Relaxed point defects in RuOsTe4 (P21/c)

Each is one defect in a periodic cell, named by the atoms that it adds and removes. Nearby atoms may have rearranged, and its site needn't be the most stable one. Unless it was free, the lattice is the bulk crystal's, which may come from another functional.

One interstitial Os atom (Os9Ru8Te32, charge +2), loosely relaxed in r2SCAN+rVV10:
49
Lattice="6.4128 -6.418 6.4124 6.4128 6.418 6.4124 -6.4239 -6.418 6.4235" pbc="T T T"
Te 0.78 -0.829 2.357
Te 4.037 -2.428 4.045
Te 0.894 -2.29 5.478
Te 2.371 -5.585 5.591
Te 2.404 0.838 5.621
Os 3.21 -3.198 6.405
Ru 0.025 -0.001 6.386
Ru 6.396 -0.002 6.415
Ru -0.085 -6.364 6.476
Te 5.585 -4.035 7.229
Te 4.036 -0.829 7.24
Te 5.583 2.388 7.223
Te -0.589 -3.846 7.253
Os -2.577 -5.32 7.365
Te 0.828 -7.221 8.841
Te 2.412 -4.017 8.812
Te 0.809 -0.811 8.799
Te 7.194 -0.808 8.814
Te 8.774 2.347 8.79
Te 8.722 -3.962 8.973
Ru -0.013 -9.623 9.63
Os -3.204 -6.426 9.598
Os 3.195 -6.409 9.61
Ru 6.366 -3.183 9.645
Os 3.186 0.001 9.604
Os 9.595 -0.003 9.613
Ru 6.405 3.216 9.603
Ru 0.023 -3.172 9.659
Te 4.009 -8.763 10.399
Te 5.591 -5.586 10.43
Te 5.566 0.841 10.441
Te -0.79 -5.569 10.474
Te 3.983 -2.375 10.451
Te 2.22 0.914 11.849
Te 0.773 -8.77 12.006
Te 2.36 -5.633 11.993
Te 0.8 -2.386 12.042
Te 7.196 -2.379 12.037
Os 3.194 -9.518 12.746
Os 3.153 -3.305 12.8
Os 9.609 -3.184 12.822
Ru 12.788 0.004 12.81
Te 4.031 -7.227 13.643
Te 5.611 -4.134 13.639
Te 10.414 -0.813 13.638
Te 4.218 -1.304 13.835
Te 8.791 -4.017 15.193
Te 5.558 -5.59 16.836
Te 4.052 -8.765 16.889

One interstitial Os atom (Os9Ru8Te32, charge +4), loosely relaxed in r2SCAN+rVV10:
49
Lattice="6.4128 -6.418 6.4124 6.4128 6.418 6.4124 -6.4239 -6.418 6.4235" pbc="T T T"
Te 0.799 -0.831 2.378
Te 2.37 2.352 2.427
Te 4.01 3.992 4.036
Te -4.041 -5.618 5.631
Te 0.846 -2.384 5.567
Te 2.416 0.844 5.57
Ru -0.028 -6.408 6.413
Os 3.214 -3.219 6.387
Ru 0.098 0.015 6.392
Ru 6.327 0.058 6.352
Te -2.404 -7.234 7.238
Te -0.778 -4.046 7.229
Te 3.994 -0.83 7.242
Te 5.571 2.426 7.205
Te 5.563 -4.073 7.268
Te 0.797 -7.249 8.794
Te 2.392 -4.01 8.769
Te 0.895 -0.821 8.841
Te 7.075 -0.862 9.149
Os -3.221 -6.43 9.613
Os 3.186 -6.403 9.597
Ru -0.01 -3.202 9.605
Os 3.207 0.024 9.649
Ru 6.4 3.202 9.605
Ru 6.377 -3.254 9.662
Te -2.425 -8.83 10.413
Te 4.002 -8.775 10.412
Te -0.853 -5.584 10.372
Te 5.6 -5.624 10.424
Te 3.997 -2.387 10.445
Te 5.496 0.941 10.514
Te 0.701 -8.963 11.938
Te 2.31 -5.429 11.853
Te 0.787 -2.36 12.012
Te 8.798 0.824 11.993
Te 7.208 -2.406 12.059
Os 3.192 -3.194 12.819
Os 9.611 -3.21 12.827
Ru 12.803 0.006 12.814
Os 3.186 -9.559 12.864
Os 2.044 -7.329 13.511
Te 5.58 -4.032 13.621
Te 10.418 -0.823 13.625
Te 4.471 -7.368 13.808
Te 2.37 -4.038 15.201
Te 8.796 -4.024 15.215
Os 3.163 -6.494 15.961
Ru 6.38 -3.236 15.999
Te 5.594 -5.616 16.832

One interstitial Os atom (Os9Ru8Te32, charge +3, atomic moments summing to 0.9 μB), loosely relaxed in r2SCAN+rVV10:
49
Lattice="6.4128 -6.418 6.4124 6.4128 6.418 6.4124 -6.4239 -6.418 6.4235" pbc="T T T"
Te 0.799 -0.831 2.382
Te 2.373 2.355 2.426
Te 4.011 3.991 4.04
Te -4.039 -5.624 5.63
Te 0.839 -2.386 5.566
Te 2.423 0.84 5.579
Ru -0.025 -6.407 6.425
Ru 6.392 -6.409 6.406
Os 3.205 -3.215 6.391
Ru 0.095 0.011 6.389
Ru 6.299 0.081 6.353
Te -2.403 -7.238 7.245
Te -0.774 -4.05 7.241
Te 4.003 -0.829 7.245
Te 5.561 2.426 7.203
Te 5.563 -4.066 7.261
Te 0.802 -7.243 8.801
Te 2.389 -4.015 8.773
Te 0.899 -0.823 8.837
Te 7.068 -0.843 9.097
Os -3.222 -6.431 9.614
Os 3.196 -6.406 9.584
Ru -0.004 -3.204 9.614
Os 3.204 0.027 9.647
Ru 6.39 3.206 9.602
Ru 6.373 -3.242 9.656
Te -2.429 -8.833 10.415
Te 4.001 -8.771 10.419
Te -0.856 -5.576 10.382
Te 5.599 -5.617 10.427
Te 3.997 -2.381 10.446
Te 5.499 0.938 10.524
Te 0.722 -8.96 11.935
Te 2.289 -5.438 11.853
Te 0.79 -2.361 12.017
Te 8.796 0.824 11.986
Te 7.202 -2.399 12.05
Os 3.197 -3.192 12.821
Os 9.602 -3.202 12.829
Os 3.202 -9.586 12.861
Os 2.072 -7.338 13.499
Te 5.58 -4.04 13.618
Te 10.418 -0.821 13.621
Te 4.48 -7.4 13.823
Te 2.36 -4.048 15.195
Te 8.79 -4.02 15.22
Os 3.167 -6.492 15.967
Ru 6.375 -3.232 15.997
Te 5.597 -5.617 16.829

One interstitial Os atom (Os9Ru8Te32, charge +5, atomic moments summing to 0.9 μB), relaxed in r2SCAN+rVV10:
49
Lattice="6.4128 -6.418 6.4124 6.4128 6.418 6.4124 -6.4239 -6.418 6.4235" pbc="T T T"
Te 0.798 -0.829 2.379
Te 2.359 2.346 2.445
Te 3.996 3.986 4.05
Te -4.051 -5.608 5.64
Te 0.854 -2.386 5.556
Te 2.436 0.843 5.566
Os 3.209 -3.214 6.381
Ru 0.125 0.016 6.396
Ru 6.37 0.026 6.379
Os 3.2 3.205 6.415
Te -0.781 -4.058 7.211
Te 3.999 -0.831 7.247
Te 5.569 2.416 7.205
Te 5.553 -4.078 7.269
Te 0.794 -7.251 8.789
Te 2.381 -4.003 8.761
Te 0.92 -0.797 8.866
Te 6.986 -0.874 9.064
Os -3.214 -6.431 9.61
Os 3.18 -6.403 9.583
Ru -0.043 -3.165 9.58
Ru 6.391 3.201 9.607
Ru 6.359 -3.263 9.659
Os 3.221 0.034 9.659
Te -2.425 -8.83 10.407
Te 3.991 -8.764 10.415
Te -0.842 -5.586 10.378
Te 5.599 -5.633 10.429
Te 3.99 -2.387 10.446
Te 5.504 0.948 10.521
Te 2.31 -5.451 11.847
Te 0.662 -8.921 11.948
Te 0.779 -2.366 12.009
Te 7.206 -2.405 12.047
Te 8.793 0.822 11.98
Os 3.188 -3.201 12.812
Ru 6.383 0.005 12.815
Ru 12.796 0.005 12.814
Os 3.164 -9.529 12.893
Os 2.156 -7.335 13.557
Te 5.584 -4.027 13.619
Te 4.005 -0.822 13.643
Te 10.414 -0.825 13.619
Te 4.572 -7.391 13.86
Te 2.356 -4.029 15.195
Te 8.799 -4.018 15.218
Os 3.141 -6.51 15.926
Ru 6.38 -3.237 16.004
Te 5.583 -5.612 16.843

One interstitial Te atom (Os8Ru8Te33, charge +2), loosely relaxed in r2SCAN+rVV10:
49
Lattice="6.4128 -6.418 6.4124 6.4128 6.418 6.4124 -6.4239 -6.418 6.4235" pbc="T T T"
Te 0.813 -0.818 2.392
Ru -0.026 -3.176 3.183
Os 3.227 -0.255 3.318
Te 4.054 -2.556 4.065
Te 0.931 -2.265 5.457
Te 2.383 0.792 5.596
Os -3.176 -3.247 6.348
Os 3.205 -3.265 6.433
Ru 6.393 6.396 6.424
Ru 6.402 -0.021 6.477
Te -0.54 -3.945 7.084
Te 5.516 -4.114 7.248
Te 3.989 -0.854 7.268
Te 5.556 2.364 7.252
Te 8.24 -2.858 8.496
Te -2.718 -4.647 8.602
Te 0.797 -7.297 8.808
Te 2.357 -4.068 8.824
Te 0.794 -0.862 8.795
Te 2.364 2.355 8.801
Te 8.781 2.358 8.807
Te 7.011 -0.513 8.959
Os 3.164 -6.452 9.631
Os 3.129 -0.026 9.649
Ru -0.01 -3.223 9.66
Ru 6.166 -3.193 9.701
Os 9.598 -0.002 9.651
Te 4.009 -8.789 10.391
Te 5.562 -5.602 10.441
Te 3.873 -2.395 10.485
Te 10.477 -2.342 10.549
Te -0.73 -5.724 10.578
Te 5.401 0.968 10.596
Te 0.742 -8.826 11.987
Te 2.371 -5.652 12.043
Te 7.162 -2.396 12.024
Te 2.323 0.775 12.032
Te 8.785 0.797 12.024
Te 0.761 -2.431 12.055
Ru 6.41 -6.41 12.816
Os 3.147 -3.278 12.846
Os 9.584 -3.24 12.796
Ru 6.411 -0.028 12.852
Te 4.075 -7.225 13.628
Te 5.581 -4.072 13.648
Te 4.028 -0.984 13.631
Te 10.395 -0.846 13.656
Ru 6.407 -3.269 16.033
Te 5.589 -5.646 16.84

One interstitial Te atom (Os8Ru8Te33, charge +4), loosely relaxed in r2SCAN+rVV10:
49
Lattice="6.4128 -6.418 6.4124 6.4128 6.418 6.4124 -6.4239 -6.418 6.4235" pbc="T T T"
Te 0.831 -0.872 2.419
Te 2.503 2.296 2.549
Os 3.234 -0.048 3.26
Te -2.24 -2.429 4.02
Te 4.079 -2.409 4.098
Te 4.059 4.06 4.078
Te -4.088 -5.596 5.647
Te 2.374 -5.608 5.619
Te 0.825 -2.378 5.622
Te 2.407 0.769 5.638
Ru 0.001 -0.017 6.435
Os 3.2 3.157 6.42
Os 3.156 -3.256 6.468
Ru 6.45 -0.041 6.457
Ru 6.393 6.334 6.453
Te -2.43 -7.221 7.249
Te -0.84 -4.009 7.243
Te 7.067 -2.564 7.172
Te 5.62 2.352 7.232
Te 3.999 -0.859 7.282
Te 5.222 -4.459 7.401
Te 0.702 -7.186 8.594
Te 0.796 -0.835 8.842
Te 2.405 2.347 8.778
Te 2.308 -4.048 8.874
Te 7.27 -0.588 9.072
Ru 6.421 -3.23 9.628
Ru 6.46 3.177 9.634
Os 3.122 -6.483 9.684
Ru -0.034 -3.218 9.667
Os 3.188 -0.004 9.654
Os 9.673 0.027 9.674
Te -0.824 -5.596 10.456
Te 5.584 -5.643 10.488
Te 4.002 -2.391 10.463
Te 5.466 0.918 10.521
Te 1.386 -8.249 11.133
Te 0.811 -2.412 12.04
Te 7.223 -2.411 12.029
Te 2.42 -5.498 12.104
Ru 6.369 0.04 12.761
Os 3.131 -9.608 12.913
Os 3.224 -3.181 12.86
Te 5.593 -4.052 13.627
Te 4.036 -7.219 13.692
Te 10.373 -0.931 13.678
Te 2.453 -3.994 15.271
Ru 6.431 -3.208 15.944
Te 5.648 -5.567 16.881

One interstitial Te atom (Os8Ru8Te33, charge +3, atomic moments summing to 0.9 μB), loosely relaxed in r2SCAN+rVV10:
49
Lattice="6.4128 -6.418 6.4124 6.4128 6.418 6.4124 -6.4239 -6.418 6.4235" pbc="T T T"
Te 0.811 -0.807 2.389
Ru -0.032 -3.179 3.19
Os 3.236 -0.245 3.306
Te 4.049 -2.553 4.057
Te 0.934 -2.247 5.441
Te 2.386 0.798 5.591
Os 3.192 -3.257 6.424
Os -3.199 -3.237 6.381
Ru 0.001 0.006 6.402
Ru 6.402 -0.022 6.481
Te -0.512 -3.945 7.053
Te 5.516 -4.105 7.246
Te 3.985 -0.85 7.258
Te 5.548 2.366 7.25
Te 8.276 -2.888 8.549
Te -2.636 -4.627 8.612
Te 0.809 -7.304 8.804
Te 2.356 -4.069 8.817
Te 0.787 -0.866 8.798
Te 2.356 2.35 8.809
Te 8.769 2.36 8.806
Te 7.002 -0.527 8.942
Os 3.17 -6.446 9.63
Ru -0.039 -3.245 9.644
Os 3.132 -0.028 9.649
Os 9.589 -0.019 9.632
Ru 6.167 -3.179 9.701
Te 3.995 -8.79 10.399
Te 5.566 -5.598 10.443
Te 3.868 -2.394 10.483
Te -0.713 -5.752 10.578
Te 10.483 -2.324 10.582
Te 5.407 0.954 10.588
Te 0.738 -8.826 11.996
Te 2.374 -5.652 12.039
Te 0.757 -2.433 12.049
Te 7.142 -2.4 12.04
Te 2.322 0.775 12.04
Te 8.786 0.792 12.015
Os 3.144 -3.278 12.846
Os 9.577 -3.233 12.797
Ru 12.799 -0.023 12.835
Ru 6.411 -0.028 12.851
Te 4.075 -7.223 13.62
Te 4.024 -0.98 13.628
Te 5.571 -4.077 13.654
Te 10.393 -0.841 13.657
Ru 6.401 -3.263 16.036
Te 5.586 -5.644 16.841

Ru in place of one Te atom (Os8Ru9Te31, charge +2), loosely relaxed in r2SCAN+rVV10:
48
Lattice="6.4128 -6.418 6.4124 6.4128 6.418 6.4124 -6.4239 -6.418 6.4235" pbc="T T T"
Te 0.79 -0.794 2.365
Te 0.795 -2.403 5.605
Te 2.365 0.853 5.59
Os 3.198 -3.211 6.42
Ru -0.01 -0.014 6.399
Os 3.203 3.192 6.44
Te 5.608 -4.067 7.187
Te 4.01 -0.827 7.213
Te 5.6 2.379 7.223
Te -0.823 -4.064 7.257
Te 0.8 -7.25 8.803
Te 2.415 -4.031 8.812
Te 0.805 -0.832 8.809
Te 7.251 -0.842 8.772
Te 2.399 2.39 8.828
Os -3.3 -6.133 9.528
Ru 6.605 -3.301 9.544
Os 3.2 -6.412 9.623
Ru 0.026 -3.228 9.615
Os 3.202 0.012 9.616
Ru 6.428 3.203 9.617
Te -2.405 -8.798 10.431
Te -0.804 -5.596 10.437
Te 5.602 -5.611 10.431
Te -2.445 -2.456 10.397
Te 4.034 -2.386 10.445
Te 5.609 0.806 10.416
Te 4.02 -8.801 10.461
Te 0.78 -8.815 12.027
Te 2.384 -5.606 12.017
Te 0.794 -2.405 12.015
Te 7.229 -2.398 12.017
Te 2.36 0.789 12.022
Te 8.802 0.819 12.001
Ru -0.019 -6.439 12.824
Os 3.198 -3.213 12.848
Ru -0.024 -0.021 12.811
Ru 6.396 -0.011 12.816
Os 3.105 -9.7 13.042
Te 4.009 -7.239 13.647
Te 5.596 -4.039 13.633
Te 4.008 -0.813 13.625
Te 10.422 -0.831 13.626
Te 2.38 -4.022 15.224
Ru 2.462 -10.331 15.303
Os 3.187 -6.406 16.02
Ru 6.414 -3.21 16.037
Te 5.581 -5.615 16.831

Ru in place of one Te atom (Os8Ru9Te31, charge -2), loosely relaxed in r2SCAN+rVV10:
48
Lattice="6.4128 -6.418 6.4124 6.4128 6.418 6.4124 -6.4239 -6.418 6.4235" pbc="T T T"
Te 0.835 -0.797 2.362
Te -4.045 -5.608 5.613
Te 0.805 -2.39 5.591
Te 2.362 0.861 5.564
Os 3.204 -3.222 6.425
Ru -0.01 -0.006 6.405
Ru 6.404 -0.013 6.41
Os 3.196 3.192 6.425
Te -2.394 -7.238 7.245
Te 5.62 -4.056 7.227
Te 4.01 -0.831 7.226
Te 5.597 2.371 7.229
Te -0.844 -4.071 7.272
Te 0.813 -7.253 8.803
Ru -3.983 -3.984 8.787
Te 2.394 -4.035 8.807
Te 7.271 -0.872 8.777
Te 0.811 -0.838 8.797
Te 2.387 2.394 8.807
Os 3.209 -6.407 9.621
Os -3.228 -6.291 9.607
Ru 0.014 -3.229 9.612
Ru 6.508 -3.239 9.608
Os 3.189 0.015 9.619
Os 9.615 0.013 9.614
Ru 6.42 3.21 9.611
Te -2.393 -8.775 10.45
Te 5.599 -5.581 10.435
Te 5.599 0.825 10.424
Te 4.036 -8.786 10.471
Te -0.82 -5.579 10.458
Te 4.037 -2.372 10.453
Te 0.798 -8.802 12.016
Te 2.375 -5.592 12.006
Te 0.793 -2.395 12.006
Te 7.238 -2.383 12.001
Te 8.799 0.825 11.996
Os 3.187 -3.208 12.835
Ru -0.009 -0.01 12.813
Ru 6.404 -0.007 12.821
Os 3.157 -9.665 12.985
Te 5.586 -4.04 13.645
Te 10.44 -0.843 13.634
Te 4.025 -7.242 13.668
Te 2.377 -4.026 15.222
Ru 6.41 -3.215 16.03
Te 3.895 -8.923 16.714
Te 5.571 -5.606 16.851

Ru in place of one Te atom (Os8Ru9Te31, charge +1, atomic moments summing to 1 μB), loosely relaxed in r2SCAN+rVV10:
48
Lattice="6.4128 -6.418 6.4124 6.4128 6.418 6.4124 -6.4239 -6.418 6.4235" pbc="T T T"
Te 0.799 -0.78 2.367
Te 0.792 -2.407 5.604
Te 2.369 0.857 5.583
Os 3.197 -3.211 6.42
Ru -0.008 -0.013 6.401
Os 3.205 3.196 6.44
Os -3.274 -3.274 6.587
Te 5.609 -4.061 7.19
Te 4.005 -0.822 7.211
Te 5.602 2.38 7.22
Te -0.821 -4.065 7.267
Te 0.796 -7.247 8.805
Te 2.408 -4.029 8.81
Te 7.259 -0.856 8.77
Te 0.802 -0.83 8.81
Te 2.402 2.388 8.821
Te 8.805 2.4 8.806
Ru 8.849 -3.92 8.851
Os 3.194 -6.408 9.626
Os -3.263 -6.211 9.564
Ru 6.591 -3.299 9.561
Ru 0.027 -3.229 9.623
Os 3.202 0.009 9.618
Ru 6.425 3.206 9.613
Te -2.402 -8.794 10.426
Te -0.809 -5.586 10.437
Te 5.596 -5.616 10.43
Te 10.357 -2.464 10.359
Te 4.028 -2.386 10.447
Te 5.615 0.803 10.409
Te 4.016 -8.8 10.455
Te 0.787 -8.819 12.037
Te 2.381 -5.599 12.02
Te 0.794 -2.397 12.02
Te 7.232 -2.396 12.021
Te 2.362 0.797 12.021
Te 8.803 0.82 12.002
Ru -0.018 -6.436 12.826
Os 3.197 -3.209 12.848
Ru 6.396 -0.012 12.813
Te 4.011 -7.238 13.647
Te 5.597 -4.038 13.637
Te 4.004 -0.808 13.635
Te 10.425 -0.828 13.629
Os 3.192 -6.402 16.023
Ru 6.423 -3.211 16.039
Te 5.581 -5.611 16.835
Ru 6.387 -6.429 19.226

Os in place of one Te atom (Os9Ru8Te31, charge +2), loosely relaxed in r2SCAN+rVV10:
48
Lattice="6.4128 -6.418 6.4124 6.4128 6.418 6.4124 -6.4239 -6.418 6.4235" pbc="T T T"
Te 0.766 -0.814 2.351
Te 3.976 3.971 3.98
Te 0.78 -2.419 5.59
Te 2.346 0.84 5.581
Os 3.185 -3.229 6.405
Ru -0.027 -0.032 6.386
Ru 6.381 -0.038 6.39
Os 3.185 3.181 6.429
Ru 6.376 6.378 6.375
Te -0.835 -4.079 7.244
Te 5.591 -4.085 7.17
Te 3.986 -0.843 7.203
Te 5.583 2.363 7.21
Te 0.78 -7.264 8.79
Te 2.395 -4.04 8.799
Te 7.238 -0.851 8.761
Te 0.788 -0.846 8.795
Te 2.384 2.377 8.816
Te 8.783 2.387 8.788
Os 8.88 -3.92 8.878
Os -3.324 -6.145 9.511
Ru 6.611 -3.32 9.524
Os 3.179 -6.418 9.613
Ru 0.007 -3.24 9.606
Os 3.183 -0.001 9.606
Ru 6.405 3.191 9.604
Te -2.421 -8.813 10.416
Te 3.997 -8.81 10.448
Te -0.822 -5.608 10.423
Te 5.585 -5.627 10.417
Te 4.014 -2.4 10.431
Te 5.592 0.791 10.403
Te 0.76 -8.831 12.015
Te 2.361 -5.623 12.007
Te 0.782 -2.422 12.006
Te 7.213 -2.411 12.005
Te 2.336 0.77 12.009
Te 8.782 0.805 11.987
Os 3.183 -3.232 12.835
Ru 6.377 -0.025 12.802
Os 3.083 -9.723 13.046
Te 3.991 -7.252 13.636
Te 5.58 -4.057 13.619
Te 3.987 -0.828 13.608
Te 10.398 -0.841 13.619
Os 3.175 -6.411 16.007
Ru 6.4 -3.225 16.023
Te 5.57 -5.625 16.819

Os in place of one Te atom (Os9Ru8Te31, charge +4), loosely relaxed in r2SCAN+rVV10:
48
Lattice="6.4128 -6.418 6.4124 6.4128 6.418 6.4124 -6.4239 -6.418 6.4235" pbc="T T T"
Te 0.784 -0.808 2.368
Te 0.805 -2.403 5.609
Te 2.343 0.837 5.6
Os 3.214 -3.222 6.404
Ru -0.019 -0.023 6.398
Ru 6.399 -0.021 6.399
Os 3.219 3.192 6.41
Te -0.817 -4.073 7.249
Te 5.589 -4.066 7.178
Te 4.002 -0.821 7.216
Te 5.606 2.377 7.227
Te 0.794 -7.241 8.802
Te 2.411 -4.019 8.812
Te 0.812 -0.82 8.809
Te 7.243 -0.833 8.761
Te 2.401 2.399 8.825
Os 8.906 -3.887 8.918
Os -3.314 -6.123 9.516
Ru 6.631 -3.321 9.522
Os 3.194 -6.409 9.62
Ru 0.003 -3.203 9.623
Os 3.205 0.018 9.618
Ru 6.43 3.204 9.623
Te -2.413 -8.79 10.424
Te -0.804 -5.584 10.429
Te 5.594 -5.622 10.43
Te -2.394 -2.411 10.442
Te 4.033 -2.388 10.438
Te 5.61 0.809 10.416
Te 4.015 -8.804 10.458
Te 0.776 -8.812 12.013
Te 2.377 -5.619 12.014
Te 0.826 -2.421 12.026
Te 7.238 -2.399 12.02
Te 2.356 0.772 12.009
Te 8.785 0.818 12.009
Os 3.209 -3.221 12.842
Ru -0.03 -0.026 12.803
Ru 6.384 -0.012 12.808
Os 3.078 -9.721 13.088
Te 4.013 -7.236 13.649
Te 5.603 -4.045 13.628
Te 4.008 -0.83 13.618
Te 10.408 -0.829 13.647
Te 2.385 -4.029 15.223
Os 3.194 -6.433 16.031
Ru 6.402 -3.202 16.027
Te 5.6 -5.585 16.821

Te in place of one Ru atom (Os8Ru7Te33, charge +2), loosely relaxed in r2SCAN+rVV10:
48
Lattice="6.4128 -6.418 6.4124 6.4128 6.418 6.4124 -6.4239 -6.418 6.4235" pbc="T T T"
Te 0.869 -0.933 2.621
Os 3.213 -0.004 3.224
Te -2.397 -2.394 4.033
Te 4.021 -2.381 4.024
Te 2.387 -5.579 5.589
Te 0.777 -2.393 5.624
Te 2.385 0.833 5.597
Os -3.19 -3.212 6.419
Os 3.171 -3.187 6.414
Ru -0.004 -0.001 6.417
Te -0.81 -4.049 7.241
Te 4.003 -0.789 7.196
Te 5.578 2.37 7.247
Te 3.792 -7.304 7.326
Te 5.513 -3.81 7.284
Te 0.775 -7.215 8.831
Te -4.028 -4.036 8.811
Te 2.379 -4.031 8.814
Te 0.822 -0.838 8.808
Te 7.235 -0.835 8.8
Te 2.385 2.388 8.797
Ru 0.004 -9.584 9.599
Ru 0.001 -3.23 9.618
Ru 6.4 -3.194 9.624
Os 3.228 -0.009 9.579
Ru 6.398 3.162 9.644
Os 3.178 -6.414 9.66
Te -0.832 -5.589 10.443
Te 5.583 -5.586 10.438
Te 4.024 -2.391 10.431
Te 10.431 -2.388 10.433
Te 5.63 0.792 10.414
Te 2.613 0.88 11.914
Te 0.826 -8.795 11.995
Te 2.403 -5.635 12.043
Te 0.889 -2.613 11.956
Te 7.214 -2.378 12.001
Ru -0.009 -6.421 12.833
Os 3.228 -3.236 12.83
Os 9.594 -3.213 12.825
Te -0.009 -0.002 12.833
Ru 6.408 -0.004 12.828
Te 4.021 -7.257 13.645
Te 5.623 -4.028 13.619
Te 4.015 -0.845 13.653
Te 2.381 -4.043 15.221
Os 3.191 -6.42 16.018
Te 5.534 -5.49 16.622

Te in place of one Ru atom (Os8Ru7Te33, charge +4), loosely relaxed in r2SCAN+rVV10:
48
Lattice="6.4128 -6.418 6.4124 6.4128 6.418 6.4124 -6.4239 -6.418 6.4235" pbc="T T T"
Te 0.88 -0.922 2.647
Os 3.204 0 3.21
Te -2.396 -2.396 4.03
Te 4.016 -2.384 4.026
Te 2.383 -5.583 5.588
Te 0.782 -2.396 5.633
Te 2.388 0.833 5.603
Os -3.194 -3.217 6.429
Os 3.184 -3.203 6.412
Ru -0.003 -0.001 6.417
Te -0.809 -4.055 7.235
Te 4.003 -0.791 7.202
Te 5.583 2.372 7.233
Te 3.78 -7.315 7.317
Te 5.517 -3.807 7.3
Te 0.775 -7.224 8.831
Te -4.025 -4.028 8.814
Te 2.378 -4.034 8.817
Te 0.819 -0.846 8.797
Te 7.238 -0.821 8.799
Te 2.384 2.389 8.799
Ru 0.004 -9.609 9.621
Os 3.205 -6.413 9.645
Ru -0.014 -3.236 9.616
Ru 6.415 -3.187 9.626
Os 3.202 -0.011 9.593
Ru 6.397 3.187 9.621
Te -0.834 -5.603 10.445
Te 5.585 -5.578 10.448
Te 4.024 -2.389 10.428
Te 10.427 -2.394 10.43
Te 5.63 0.801 10.413
Te 0.884 -2.616 11.942
Te 2.626 0.891 11.922
Te 0.823 -8.8 12.01
Te 2.403 -5.633 12.037
Te 7.214 -2.374 12.007
Ru -0.008 -6.422 12.832
Os 3.215 -3.22 12.832
Os 9.601 -3.208 12.815
Te -0.008 -0.001 12.834
Ru 6.408 -0.006 12.827
Te 4.017 -7.256 13.639
Te 5.616 -4.026 13.611
Te 4.018 -0.84 13.654
Te 2.386 -4.04 15.219
Os 3.2 -6.423 16.033
Te 5.524 -5.5 16.597

Te in place of one Ru atom (Os8Ru7Te33, charge +3, atomic moments summing to 0.8 μB), loosely relaxed in r2SCAN+rVV10:
48
Lattice="6.4128 -6.418 6.4124 6.4128 6.418 6.4124 -6.4239 -6.418 6.4235" pbc="T T T"
Te 0.879 -0.926 2.634
Os 3.213 -0.001 3.215
Te -2.394 -2.397 4.031
Te 4.017 -2.383 4.025
Te 2.388 -5.579 5.593
Te 0.784 -2.4 5.629
Te 2.384 0.831 5.598
Os -3.194 -3.208 6.425
Os 3.181 -3.194 6.416
Ru -0.007 -0.008 6.408
Te -0.812 -4.048 7.24
Te 4.003 -0.789 7.201
Te 5.581 2.374 7.24
Te 3.785 -7.313 7.323
Te 5.517 -3.809 7.298
Te 0.77 -7.223 8.829
Te -4.026 -4.031 8.812
Te 2.379 -4.035 8.817
Te 0.822 -0.837 8.798
Te 7.232 -0.83 8.799
Te 2.384 2.391 8.798
Ru 0 -9.6 9.607
Ru -0.004 -3.228 9.617
Ru 6.41 -3.192 9.631
Os 3.216 -0.006 9.587
Ru 6.402 3.175 9.633
Os 3.184 -6.419 9.655
Te -0.831 -5.591 10.444
Te 5.579 -5.584 10.435
Te 4.025 -2.388 10.425
Te 10.43 -2.389 10.433
Te 5.631 0.798 10.413
Te 2.619 0.89 11.921
Te 0.82 -8.8 12.002
Te 2.402 -5.635 12.041
Te 0.89 -2.615 11.951
Te 7.214 -2.372 12.008
Ru -0.01 -6.421 12.832
Os 3.229 -3.232 12.827
Os 9.597 -3.214 12.818
Te -0.01 -0.002 12.835
Ru 6.408 0 12.828
Te 4.018 -7.253 13.646
Te 5.623 -4.034 13.612
Te 4.017 -0.844 13.651
Te 2.386 -4.04 15.216
Os 3.189 -6.421 16.028
Te 5.525 -5.499 16.61

Te in place of one Ru atom (Os8Ru7Te33, charge +5, atomic moments summing to 0.9 μB), loosely relaxed in r2SCAN+rVV10:
48
Lattice="6.4128 -6.418 6.4124 6.4128 6.418 6.4124 -6.4239 -6.418 6.4235" pbc="T T T"
Te 0.882 -0.925 2.655
Os 3.202 0.002 3.208
Te -2.393 -2.4 4.026
Te 4.012 -2.384 4.024
Te 0.787 -2.401 5.636
Te 2.376 0.831 5.601
Os -3.203 -3.218 6.423
Os 3.187 -3.216 6.411
Ru -0.012 -0.007 6.409
Te 6.411 6.416 6.412
Te -0.808 -4.053 7.242
Te 3.997 -0.786 7.2
Te 5.576 2.379 7.243
Te 3.76 -7.312 7.32
Te 5.509 -3.764 7.305
Te 0.768 -7.22 8.83
Te -4.021 -4.028 8.814
Te 2.38 -4.036 8.819
Te 0.821 -0.839 8.785
Te 7.242 -0.819 8.795
Ru 0.003 -9.607 9.625
Ru -0.01 -3.221 9.632
Ru 6.417 -3.198 9.615
Os 3.2 -0.009 9.59
Ru 6.401 3.182 9.62
Os 3.201 -6.416 9.65
Te -0.84 -5.601 10.448
Te 5.579 -5.58 10.447
Te 4.024 -2.386 10.423
Te 10.424 -2.394 10.429
Te 5.632 0.795 10.414
Te 0.9 -2.657 11.944
Te 2.639 0.882 11.922
Te 0.829 -8.8 12.002
Te 2.408 -5.636 12.041
Te 7.213 -2.369 12.005
Te 8.79 0.831 11.994
Ru -0.01 -6.419 12.833
Os 3.224 -3.21 12.831
Os 9.607 -3.212 12.817
Ru 6.409 -0.001 12.828
Te 4.019 -7.26 13.644
Te 5.622 -4.029 13.607
Te 4.029 -0.837 13.662
Te 2.392 -4.039 15.217
Te 8.797 -4.024 15.214
Os 3.201 -6.424 16.034
Te 5.521 -5.5 16.591
